Relaxed structures from a DFT study of Ge on Mg's site in MgO (Fm-3m)

They can include metastable forms and reference structures, such as a clean host or a free molecule. Learned potentials proposed many of the starting structures, and made any amorphous part.

A periodic cell (GeMg79O80, charge +2), relaxed in HSE06:
160
Lattice="4.2019 8.4039 -8.4039 8.4039 8.4039 4.2019 8.4039 -8.4039 4.2019" pbc="T T T"
Mg 4.201 6.273 -6.274
O 6.29 6.314 -6.315
Mg 6.331 8.404 -6.275
O 8.415 2.082 -4.202
Mg 10.475 2.132 -4.202
O 2.1 4.202 -4.202
Mg 4.2 4.198 -4.197
O 6.299 4.203 -4.205
Mg 8.398 4.207 -4.203
O 10.524 4.19 -4.203
O 4.202 6.322 -4.214
Mg 6.305 6.299 -4.199
O 8.401 6.304 -4.209
Mg 10.501 6.312 -4.204
O 6.281 8.404 -4.218
Mg 8.407 8.404 -4.204
O 10.5 8.404 -4.209
O 8.401 10.505 -4.209
Mg 10.501 10.496 -4.204
O 10.524 12.618 -4.203
O 12.605 0 -2.274
Mg 6.302 0 -2.101
O 8.419 0 -2.122
Mg 10.477 0 -2.072
O 2.088 2.091 -2.089
Mg 4.205 2.106 -2.104
O 6.302 2.099 -2.101
Mg 8.4 2.106 -2.098
O 10.517 2.091 -2.113
Mg 12.605 2.132 -2.072
O 14.694 2.091 -2.113
O 4.199 4.202 -2.097
Mg 6.302 4.202 -2.101
O 8.406 4.202 -2.104
Mg 10.501 4.208 -2.099
O 12.604 4.19 -2.12
Mg 14.708 4.208 -2.097
O 6.302 6.306 -2.101
Mg 8.403 6.3 -2.11
O 10.501 6.303 -2.102
Mg 12.603 6.312 -2.098
O 14.705 6.303 -2.098
Mg 16.802 6.3 -2.103
Mg 6.302 8.404 -2.101
O 8.399 8.404 -2.115
Mg 10.506 8.404 -2.111
O 12.598 8.404 -2.096
Mg 14.696 8.404 -2.103
O 16.82 8.404 -2.077
Mg 8.403 10.509 -2.11
O 10.501 10.505 -2.102
Mg 12.603 10.497 -2.098
O 14.705 10.505 -2.098
Mg 16.802 10.509 -2.103
Mg 10.501 12.601 -2.099
O 12.604 12.618 -2.12
Mg 14.708 12.601 -2.097
Mg 8.403 8.404 -0.066
Mg 6.312 -2.104 -0.001
O 8.411 -2.1 -0.002
Mg 10.502 -2.104 0.005
Ge -0.001 0 0
O 1.928 0 0
Mg 4.268 0 0
O 6.317 0 -0.004
Mg 8.406 0 0.004
O 10.528 0 -0.013
Mg 2.129 2.132 0
O 4.189 2.082 0
Mg 6.312 2.105 0
O 8.411 2.101 -0.002
Mg 10.502 2.105 0.005
O 12.605 2.082 -0.012
Mg 14.709 2.106 0.003
Mg 4.206 4.207 0.001
O 6.306 4.203 0.003
Mg 8.405 4.198 -0.005
O 10.504 4.202 0
Mg 12.604 4.207 0.005
O 14.703 4.202 -0.003
Mg 16.802 4.198 -0.001
Mg 6.3 6.299 -0.003
O 8.403 6.322 0.012
Mg 10.506 6.3 -0.005
O 12.598 6.304 0.002
Mg 14.697 6.299 0.001
O 16.819 6.322 0
Mg 18.879 6.273 0
O 10.481 8.404 0.013
Mg 12.603 8.404 -0.004
O 14.692 8.404 0.004
Mg 16.741 8.404 0
O 19.081 8.404 0
Mg 10.506 10.509 -0.005
O 12.598 10.505 0.002
Mg 14.697 10.509 0.001
Mg 12.605 0 0.066
O 4.201 -4.201 2.101
Mg 6.3 -4.196 2.097
O 8.405 -4.214 2.12
Mg 10.508 -4.196 2.099
Mg 4.206 -2.104 2.103
O 6.304 -2.1 2.098
Mg 8.406 -2.092 2.098
O 10.507 -2.1 2.102
Mg 12.606 -2.104 2.111
O 4.188 0 2.077
Mg 6.313 0 2.103
O 8.411 0 2.096
Mg 10.502 0 2.111
O 12.61 0 2.115
Mg 4.207 2.105 2.103
O 6.304 2.101 2.098
Mg 8.406 2.093 2.098
O 10.507 2.101 2.102
Mg 12.606 2.105 2.111
O 14.706 2.099 2.101
O 4.201 4.202 2.101
Mg 6.3 4.197 2.097
O 8.405 4.214 2.12
Mg 10.508 4.197 2.099
O 12.602 4.203 2.105
Mg 14.706 4.202 2.101
O 16.81 4.203 2.097
O 6.314 6.314 2.113
Mg 8.403 6.273 2.072
O 10.492 6.314 2.113
Mg 12.608 6.299 2.098
O 14.706 6.306 2.101
Mg 16.804 6.299 2.104
O 18.92 6.314 2.089
Mg 10.532 8.404 2.072
O 12.589 8.404 2.122
O 8.403 8.404 2.274
O 8.403 -6.475 4.202
O 10.485 -4.214 4.203
Mg 8.403 -4.134 4.202
O 8.403 -2.09 4.202
Mg 10.507 -2.092 4.205
O 12.608 -2.1 4.209
Mg 8.403 0 4.202
O 10.509 0 4.209
Mg 12.602 0 4.204
O 14.728 0 4.218
O 8.403 2.091 4.202
Mg 10.507 2.093 4.205
O 12.607 2.101 4.209
Mg 14.704 2.106 4.199
O 16.807 2.082 4.214
Mg 8.403 4.134 4.202
O 10.485 4.214 4.203
Mg 12.61 4.198 4.203
O 14.71 4.202 4.205
Mg 16.808 4.207 4.197
Mg 10.533 6.273 4.202
O 12.593 6.322 4.202
O 8.403 6.476 4.202
Mg 14.678 0 6.275
O 14.718 2.091 6.315
Mg 16.807 2.132 6.274

A periodic cell (GeMg79O80), relaxed in HSE06:
160
Lattice="4.2019 8.4039 -8.4039 8.4039 8.4039 4.2019 8.4039 -8.4039 4.2019" pbc="T T T"
Mg 4.201 6.284 -6.284
O 6.299 6.306 -6.305
Mg 6.32 8.404 -6.283
O 8.416 8.404 -6.29
O 8.389 2.112 -4.203
Mg 10.485 2.121 -4.202
O 2.1 4.202 -4.202
Mg 4.2 4.198 -4.196
O 6.3 4.205 -4.202
Mg 8.397 4.207 -4.203
O 10.493 4.217 -4.202
O 4.2 6.292 -4.188
Mg 6.3 6.303 -4.197
O 8.4 6.304 -4.202
Mg 10.499 6.307 -4.202
O 6.311 8.404 -4.188
Mg 8.406 8.404 -4.197
O 10.506 8.404 -4.199
O 8.4 10.504 -4.202
Mg 10.499 10.501 -4.202
O 10.493 12.592 -4.202
Mg 6.302 0 -2.101
O 8.39 0 -2.092
Mg 10.485 0 -2.083
O 2.098 2.099 -2.097
Mg 4.206 2.101 -2.098
O 6.302 2.103 -2.101
Mg 8.399 2.101 -2.103
O 10.507 2.099 -2.104
Mg 12.604 2.121 -2.082
O 14.703 2.099 -2.103
O 4.201 4.2 -2.098
Mg 6.302 4.202 -2.101
O 8.403 4.2 -2.103
Mg 10.504 4.207 -2.101
O 12.605 4.217 -2.09
Mg 14.705 4.207 -2.101
O 6.302 6.302 -2.101
Mg 8.403 6.298 -2.105
O 10.505 6.305 -2.103
Mg 12.605 6.307 -2.096
O 14.704 6.305 -2.101
Mg 16.803 6.303 -2.101
Mg 6.302 8.404 -2.101
O 8.406 8.404 -2.106
Mg 10.51 8.404 -2.104
O 12.608 8.404 -2.102
Mg 14.703 8.404 -2.107
Mg 8.403 10.511 -2.105
O 10.505 10.504 -2.103
Mg 12.605 10.501 -2.096
O 14.704 10.503 -2.101
Mg 16.803 10.505 -2.101
Mg 10.504 12.602 -2.101
O 12.605 12.592 -2.09
Mg 14.705 12.602 -2.101
O 12.604 0 -1.976
Mg 6.306 -2.106 0
O 8.404 -2.099 -0.003
Mg 10.504 -2.101 0.004
Ge -0.001 0 0
O 2.225 0 0.001
Mg 4.242 0 0.003
O 6.307 0 0.003
Mg 8.399 0 0.003
O 10.491 0 0.013
Mg 12.603 0 0.041
Mg 2.119 2.121 0.001
O 4.215 2.112 0.002
Mg 6.306 2.107 0
O 8.404 2.1 -0.003
Mg 10.504 2.101 0.004
O 12.603 2.112 0.014
Mg 14.704 2.101 0.005
Mg 4.207 4.207 0.002
O 6.304 4.205 0
Mg 8.405 4.198 -0.005
O 10.504 4.202 0
Mg 12.604 4.207 0.006
O 14.704 4.2 0
Mg 16.801 4.198 -0.001
Mg 6.304 6.303 -0.004
O 8.405 6.292 -0.013
Mg 10.505 6.303 -0.004
O 12.605 6.304 0.004
Mg 14.702 6.298 0
O 16.793 6.292 -0.001
Mg 18.889 6.284 0
Mg 8.406 8.404 -0.041
O 10.517 8.404 -0.012
Mg 12.61 8.404 -0.002
O 14.701 8.404 -0.003
Mg 16.766 8.404 -0.002
O 18.783 8.404 0
Mg 10.505 10.505 -0.004
O 12.605 10.504 0.004
Mg 14.702 10.511 0
O 8.404 8.404 1.977
O 4.201 -4.202 2.101
Mg 6.303 -4.197 2.101
O 8.404 -4.187 2.09
Mg 10.504 -4.197 2.102
Mg 4.205 -2.101 2.102
O 6.304 -2.099 2.102
Mg 8.403 -2.096 2.097
O 10.504 -2.099 2.103
Mg 12.605 -2.106 2.105
Mg 6.305 0 2.107
O 8.4 0 2.103
Mg 10.498 0 2.104
O 12.602 0 2.106
Mg 4.205 2.101 2.102
O 6.304 2.1 2.102
Mg 8.403 2.097 2.097
O 10.504 2.1 2.103
Mg 12.605 2.107 2.105
O 14.706 2.103 2.101
O 4.201 4.202 2.101
Mg 6.303 4.198 2.101
O 8.404 4.188 2.09
Mg 10.504 4.198 2.102
O 12.605 4.205 2.104
Mg 14.706 4.202 2.101
O 16.807 4.205 2.099
O 6.306 6.306 2.104
Mg 8.404 6.284 2.082
O 10.502 6.306 2.105
Mg 12.609 6.303 2.103
O 14.706 6.302 2.101
Mg 16.803 6.303 2.099
O 18.911 6.306 2.098
Mg 10.524 8.404 2.083
O 12.619 8.404 2.093
O 8.403 -6.177 4.202
Mg 8.403 -4.159 4.202
O 10.515 -4.187 4.203
O 8.403 -2.092 4.202
Mg 10.509 -2.096 4.202
O 12.608 -2.099 4.203
Mg 8.403 0 4.202
O 10.502 0 4.199
Mg 12.603 0 4.198
O 14.697 0 4.189
O 8.403 2.093 4.202
Mg 10.509 2.097 4.202
O 12.608 2.1 4.203
Mg 14.708 2.101 4.198
O 16.809 2.112 4.188
Mg 8.403 4.16 4.202
O 10.515 4.188 4.203
Mg 12.611 4.198 4.204
O 14.708 4.2 4.202
Mg 16.808 4.207 4.197
O 8.403 6.178 4.202
Mg 10.523 6.284 4.203
O 12.619 6.292 4.204
O 12.592 0 6.29
Mg 14.688 0 6.284
O 14.709 2.099 6.306
Mg 16.808 2.121 6.284

A periodic cell (GeMg79O80, charge +2), relaxed in DD-r2SCAN (33.3% exact exchange):
160
Lattice="4.1658 8.3316 -8.3316 8.3316 8.3316 4.1658 8.3316 -8.3316 4.1658" pbc="T T T"
O 6.236 6.26 -6.261
Mg 4.165 6.219 -6.219
Mg 6.277 8.332 -6.221
O 8.343 2.064 -4.165
Mg 10.385 2.113 -4.165
O 2.082 4.166 -4.165
Mg 4.164 4.162 -4.161
O 6.245 4.166 -4.168
Mg 8.326 4.17 -4.166
O 10.433 4.154 -4.167
Mg 6.251 6.244 -4.162
O 8.329 6.249 -4.172
O 4.165 6.267 -4.178
Mg 10.411 6.257 -4.168
O 6.227 8.332 -4.181
Mg 8.335 8.332 -4.167
O 10.41 8.332 -4.172
O 8.329 10.414 -4.172
Mg 10.411 10.406 -4.168
O 10.433 12.51 -4.167
O 12.497 0 -2.256
Mg 6.248 0 -2.082
O 8.347 0 -2.103
Mg 10.386 0 -2.054
O 2.07 2.072 -2.07
Mg 4.169 2.087 -2.085
O 6.248 2.08 -2.082
Mg 8.327 2.087 -2.079
O 10.427 2.072 -2.095
Mg 12.497 2.113 -2.053
O 14.568 2.072 -2.095
O 4.162 4.165 -2.079
Mg 6.248 4.166 -2.082
O 8.334 4.165 -2.086
Mg 10.41 4.172 -2.08
O 12.496 4.154 -2.101
Mg 14.582 4.172 -2.079
Mg 8.331 6.245 -2.091
O 10.411 6.248 -2.084
O 14.579 6.248 -2.08
Mg 16.657 6.245 -2.084
O 6.248 6.251 -2.082
Mg 12.494 6.257 -2.08
Mg 6.248 8.332 -2.082
O 8.327 8.332 -2.096
Mg 10.415 8.332 -2.092
O 12.49 8.332 -2.078
Mg 14.57 8.332 -2.084
O 16.676 8.332 -2.06
Mg 8.331 10.418 -2.091
O 10.411 10.415 -2.084
Mg 12.494 10.406 -2.08
O 14.579 10.415 -2.08
Mg 16.657 10.418 -2.084
Mg 10.41 12.492 -2.08
O 12.496 12.51 -2.101
Mg 14.582 12.492 -2.079
Mg 8.331 8.332 -0.061
Mg 6.257 -2.086 0
O 8.338 -2.082 -0.002
Mg 10.412 -2.086 0.006
Ge -0.001 0 0
O 1.909 0 0
Mg 4.227 0 0
O 6.261 0 -0.004
Mg 8.333 0 0.004
O 10.437 0 -0.013
Mg 2.111 2.113 0
O 4.153 2.064 0
Mg 6.257 2.086 0
O 8.338 2.082 -0.002
Mg 10.412 2.086 0.006
O 12.497 2.064 -0.012
Mg 14.583 2.087 0.004
Mg 4.17 4.17 0.001
O 6.251 4.166 0.003
Mg 8.332 4.162 -0.004
O 10.414 4.166 0
Mg 12.496 4.17 0.005
O 14.576 4.165 -0.002
Mg 16.658 4.162 -0.001
Mg 6.245 6.244 -0.003
Mg 10.416 6.245 -0.005
O 12.49 6.249 0.003
Mg 14.571 6.245 0.001
Mg 18.716 6.219 0
O 8.331 6.267 0.013
O 16.675 6.267 0.001
O 10.391 8.332 0.014
Mg 12.495 8.332 -0.003
O 14.567 8.332 0.005
Mg 16.601 8.332 0
O 18.919 8.332 0.001
Mg 10.416 10.418 -0.005
O 12.49 10.414 0.003
Mg 14.571 10.418 0.001
Mg 12.497 0 0.062
O 4.165 -4.166 2.083
Mg 6.246 -4.16 2.08
O 8.332 -4.178 2.102
Mg 10.418 -4.16 2.081
Mg 4.171 -2.086 2.085
O 6.249 -2.083 2.081
Mg 8.333 -2.075 2.081
O 10.417 -2.083 2.084
Mg 12.497 -2.086 2.092
O 4.152 0 2.06
Mg 6.258 0 2.085
O 8.338 0 2.079
Mg 10.412 0 2.093
O 12.501 0 2.096
Mg 4.171 2.086 2.085
O 6.249 2.083 2.081
Mg 8.333 2.075 2.081
O 10.417 2.083 2.085
Mg 12.497 2.086 2.092
O 14.58 2.08 2.083
O 4.165 4.166 2.083
Mg 6.246 4.16 2.08
O 8.332 4.178 2.102
Mg 10.418 4.16 2.081
O 12.494 4.166 2.087
Mg 14.58 4.166 2.083
O 16.665 4.166 2.08
Mg 8.331 6.219 2.054
Mg 12.5 6.244 2.08
Mg 16.659 6.244 2.086
O 6.26 6.26 2.096
O 10.401 6.26 2.096
O 14.58 6.251 2.083
O 18.758 6.26 2.071
Mg 10.442 8.332 2.055
O 12.481 8.332 2.104
O 8.331 8.332 2.257
O 8.331 -6.422 4.166
O 10.395 -4.178 4.167
Mg 8.331 -4.103 4.166
O 8.331 -2.074 4.166
Mg 10.416 -2.075 4.169
O 12.499 -2.082 4.173
Mg 8.331 0 4.166
O 10.418 0 4.173
Mg 12.493 0 4.168
O 14.6 0 4.182
O 8.331 2.074 4.166
Mg 10.416 2.075 4.169
O 12.499 2.082 4.173
Mg 14.577 2.087 4.163
O 16.662 2.064 4.178
Mg 8.331 4.103 4.166
O 10.395 4.178 4.168
Mg 12.501 4.162 4.167
O 14.583 4.165 4.169
Mg 16.664 4.17 4.162
Mg 10.443 6.219 4.166
O 12.485 6.267 4.166
O 8.331 6.422 4.166
Mg 14.551 0 6.221
Mg 16.663 2.113 6.22
O 14.592 2.072 6.262

A periodic cell (GeMg79O80), relaxed in DD-r2SCAN (33.3% exact exchange):
160
Lattice="4.1658 8.3316 -8.3316 8.3316 8.3316 4.1658 8.3316 -8.3316 4.1658" pbc="T T T"
O 6.245 6.251 -6.251
Mg 4.165 6.229 -6.229
Mg 6.266 8.332 -6.228
O 8.344 8.332 -6.236
O 8.317 2.094 -4.167
Mg 10.395 2.103 -4.166
O 2.082 4.166 -4.165
Mg 4.164 4.161 -4.159
O 6.246 4.168 -4.165
Mg 8.325 4.171 -4.167
O 10.403 4.18 -4.166
O 4.164 6.238 -4.151
Mg 6.246 6.249 -4.161
O 8.328 6.25 -4.166
Mg 10.409 6.253 -4.166
O 6.257 8.332 -4.152
Mg 8.334 8.332 -4.161
O 10.416 8.332 -4.163
O 8.328 10.413 -4.166
Mg 10.409 10.41 -4.166
O 10.403 12.483 -4.166
Mg 6.248 0 -2.082
O 8.317 0 -2.074
Mg 10.394 0 -2.064
O 2.08 2.081 -2.079
Mg 4.169 2.083 -2.08
O 6.248 2.085 -2.082
Mg 8.327 2.083 -2.085
O 10.416 2.081 -2.086
Mg 12.496 2.103 -2.063
O 14.576 2.081 -2.085
O 4.165 4.163 -2.08
Mg 6.248 4.166 -2.082
O 8.331 4.163 -2.085
Mg 10.414 4.17 -2.083
O 12.496 4.18 -2.071
Mg 14.579 4.17 -2.082
O 6.248 6.247 -2.082
Mg 8.331 6.243 -2.087
Mg 16.659 6.249 -2.083
O 10.414 6.251 -2.084
Mg 12.497 6.253 -2.078
O 14.578 6.251 -2.083
Mg 6.248 8.332 -2.082
O 8.334 8.332 -2.088
Mg 10.42 8.332 -2.086
O 12.5 8.332 -2.084
Mg 14.576 8.332 -2.088
Mg 8.331 10.42 -2.087
O 10.414 10.413 -2.084
Mg 12.497 10.41 -2.078
O 14.578 10.413 -2.083
Mg 16.659 10.415 -2.083
Mg 10.414 12.493 -2.083
O 12.496 12.483 -2.071
Mg 14.579 12.493 -2.082
O 12.496 0 -1.956
Mg 6.252 -2.088 0.001
O 8.332 -2.082 -0.003
Mg 10.414 -2.083 0.004
Ge -0.001 0 0
O 2.208 0 0.001
Mg 4.207 0 0.003
O 6.253 0 0.003
Mg 8.327 0 0.003
O 10.401 0 0.014
Mg 12.494 0 0.042
Mg 2.101 2.103 0.001
O 4.179 2.094 0.002
Mg 6.252 2.088 0.001
O 8.332 2.082 -0.003
Mg 10.414 2.083 0.004
O 12.495 2.094 0.015
Mg 14.577 2.083 0.005
Mg 4.171 4.171 0.002
O 6.25 4.168 0.001
Mg 8.332 4.161 -0.005
O 10.414 4.166 0
Mg 12.495 4.17 0.006
O 14.577 4.163 0
Mg 16.657 4.161 -0.001
Mg 6.25 6.249 -0.004
O 8.333 6.238 -0.014
Mg 10.414 6.249 -0.004
O 12.496 6.25 0.004
Mg 14.575 6.243 0
O 16.648 6.238 -0.001
Mg 18.726 6.229 0
Mg 8.333 8.332 -0.041
O 10.426 8.332 -0.013
Mg 12.501 8.332 -0.002
O 14.574 8.332 -0.002
Mg 16.621 8.332 -0.002
O 18.619 8.332 0
Mg 10.414 10.415 -0.004
O 12.496 10.413 0.004
Mg 14.575 10.42 0
O 8.332 8.332 1.957
O 4.165 -4.166 2.083
Mg 6.249 -4.161 2.083
O 8.332 -4.151 2.072
Mg 10.414 -4.161 2.084
Mg 4.169 -2.083 2.084
O 6.25 -2.081 2.084
Mg 8.331 -2.079 2.079
O 10.414 -2.081 2.085
Mg 12.497 -2.088 2.088
Mg 6.251 0 2.089
O 8.328 0 2.085
Mg 10.408 0 2.087
O 12.494 0 2.089
Mg 4.169 2.083 2.084
O 6.25 2.081 2.084
Mg 8.331 2.079 2.079
O 10.414 2.081 2.085
Mg 12.497 2.088 2.088
O 14.58 2.084 2.083
O 4.165 4.166 2.083
Mg 6.249 4.161 2.083
O 8.332 4.151 2.072
Mg 10.414 4.161 2.084
O 12.497 4.168 2.086
Mg 14.58 4.166 2.083
O 16.663 4.168 2.081
Mg 8.332 6.229 2.064
Mg 12.501 6.249 2.086
O 14.58 6.247 2.083
Mg 16.658 6.249 2.081
O 6.251 6.251 2.086
O 10.411 6.251 2.087
O 18.748 6.251 2.08
Mg 10.434 8.332 2.065
O 12.51 8.332 2.075
O 8.331 -6.121 4.166
O 10.425 -4.151 4.167
Mg 8.331 -4.123 4.166
O 8.331 -2.074 4.166
Mg 10.418 -2.079 4.166
O 12.5 -2.082 4.167
Mg 8.331 0 4.166
O 10.412 0 4.163
Mg 12.494 0 4.162
O 14.571 0 4.153
O 8.331 2.074 4.166
Mg 10.418 2.079 4.166
O 12.5 2.082 4.167
Mg 14.582 2.083 4.162
O 16.664 2.094 4.152
Mg 8.331 4.123 4.166
O 10.425 4.151 4.167
Mg 12.503 4.161 4.168
O 14.582 4.163 4.166
Mg 16.664 4.171 4.16
O 8.331 6.122 4.166
Mg 10.433 6.229 4.167
O 12.511 6.238 4.168
O 12.484 0 6.237
Mg 14.561 0 6.229
Mg 16.663 2.103 6.23
O 14.583 2.081 6.252

A periodic cell (GeMg79O80, charge +2), relaxed in r2SCAN:
160
Lattice="4.2038 8.4076 -8.4076 8.4076 8.4076 4.2038 8.4076 -8.4076 4.2038" pbc="T T T"
O 8.406 4.204 -6.305
Mg 4.203 6.275 -6.275
O 6.293 6.317 -6.317
Mg 6.334 8.408 -6.276
Ge 12.61 0 -4.203
O 12.61 1.936 -4.203
O 8.418 2.084 -4.202
Mg 10.478 2.133 -4.203
Mg 4.201 4.2 -4.198
O 6.301 4.204 -4.206
Mg 8.401 4.208 -4.204
O 10.527 4.192 -4.204
Mg 12.61 4.269 -4.203
O 4.203 6.324 -4.215
Mg 6.307 6.301 -4.199
O 8.404 6.306 -4.21
Mg 10.505 6.314 -4.205
O 12.61 6.316 -4.203
O 6.284 8.408 -4.218
Mg 8.41 8.408 -4.205
O 10.504 8.408 -4.21
Mg 12.61 8.408 -4.203
O 8.404 10.509 -4.21
Mg 10.505 10.501 -4.205
O 12.61 10.5 -4.203
Mg 12.61 12.546 -4.203
O 10.527 12.623 -4.204
O 12.61 14.879 -4.203
O 12.61 0 -2.267
Mg 6.304 0 -2.101
O 8.422 0 -2.122
Mg 10.48 0 -2.071
O 2.088 2.091 -2.089
Mg 4.206 2.106 -2.104
O 6.304 2.1 -2.101
Mg 8.403 2.107 -2.098
O 10.521 2.091 -2.113
Mg 12.61 2.133 -2.071
O 14.7 2.091 -2.113
O 4.2 4.204 -2.097
Mg 6.305 4.204 -2.101
O 8.409 4.204 -2.104
Mg 10.505 4.21 -2.099
O 12.609 4.192 -2.12
Mg 14.714 4.209 -2.097
O 16.814 4.204 -2.101
O 6.305 6.308 -2.101
Mg 8.406 6.302 -2.11
O 10.505 6.306 -2.102
Mg 12.608 6.314 -2.098
O 14.711 6.306 -2.098
Mg 16.809 6.302 -2.103
Mg 6.305 8.408 -2.101
O 8.402 8.408 -2.115
Mg 10.51 8.408 -2.111
O 12.603 8.408 -2.097
Mg 14.702 8.408 -2.103
O 16.827 8.408 -2.078
Mg 8.406 10.513 -2.11
O 10.505 10.509 -2.102
Mg 12.608 10.501 -2.098
O 14.711 10.51 -2.098
Mg 16.809 10.513 -2.103
Mg 10.505 12.606 -2.099
O 12.609 12.623 -2.12
Mg 14.714 12.606 -2.097
Mg 8.407 8.407 -0.063
O 10.508 -4.204 0.001
Mg 6.314 -2.105 0
O 8.413 -2.101 -0.001
Mg 10.506 -2.105 0.006
O 1.934 0 0.001
Mg 4.266 0 0.001
O 6.318 0 -0.003
Mg 8.408 0 0.005
O 10.531 0 -0.012
Mg 2.131 2.133 0.001
O 4.191 2.083 0.001
Mg 6.314 2.106 0.001
O 8.414 2.102 -0.001
Mg 10.506 2.106 0.006
O 12.61 2.084 -0.011
Mg 14.715 2.106 0.004
Mg 4.208 4.208 0.002
O 6.308 4.204 0.004
Mg 8.408 4.199 -0.004
O 10.508 4.204 0.001
Mg 12.609 4.208 0.006
O 14.709 4.203 -0.002
Mg 16.809 4.199 0
Mg 6.302 6.301 -0.003
O 8.406 6.324 0.013
Mg 10.51 6.302 -0.004
O 12.603 6.306 0.003
Mg 14.703 6.302 0.002
O 16.826 6.324 0.001
Mg 18.886 6.275 0.001
O 10.485 8.407 0.014
Mg 12.608 8.408 -0.003
O 14.698 8.408 0.005
Mg 16.75 8.408 0.001
O 19.082 8.408 0.001
Mg 10.51 10.513 -0.004
O 12.603 10.509 0.003
Mg 14.703 10.513 0.002
Mg 12.61 0 0.065
Mg 6.302 -4.198 2.099
O 8.408 -4.216 2.122
Mg 10.512 -4.198 2.101
Mg 4.208 -2.105 2.105
O 6.306 -2.102 2.1
Mg 8.409 -2.093 2.1
O 10.511 -2.102 2.104
Mg 12.611 -2.105 2.112
O 4.19 0 2.08
Mg 6.315 0 2.105
O 8.413 0 2.098
Mg 10.507 0 2.113
O 12.615 0 2.116
Mg 4.208 2.105 2.105
O 6.306 2.102 2.1
Mg 8.409 2.093 2.1
O 10.511 2.102 2.104
Mg 12.611 2.106 2.112
O 14.712 2.099 2.103
Mg 6.302 4.198 2.099
O 8.408 4.216 2.122
Mg 10.512 4.198 2.1
O 12.607 4.204 2.106
Mg 14.712 4.204 2.103
O 16.817 4.204 2.099
O 6.317 6.316 2.115
Mg 8.407 6.275 2.073
O 10.496 6.316 2.115
Mg 12.614 6.301 2.1
O 14.712 6.308 2.103
Mg 16.81 6.301 2.106
O 18.928 6.317 2.091
Mg 10.537 8.407 2.073
O 12.595 8.408 2.124
O 8.406 8.407 2.269
O 10.489 -4.216 4.206
Mg 10.511 -2.093 4.207
O 12.613 -2.101 4.212
O 10.513 0 4.212
Mg 12.606 0 4.207
O 14.733 0 4.22
Mg 10.511 2.093 4.207
O 12.612 2.102 4.212
Mg 14.709 2.106 4.201
O 16.814 2.083 4.217
O 10.489 4.216 4.206
Mg 12.615 4.2 4.206
O 14.715 4.204 4.207
Mg 16.815 4.208 4.2
Mg 10.538 6.275 4.205
O 12.598 6.324 4.204
Mg 14.683 0 6.278
O 14.724 2.091 6.319
Mg 16.814 2.133 6.277
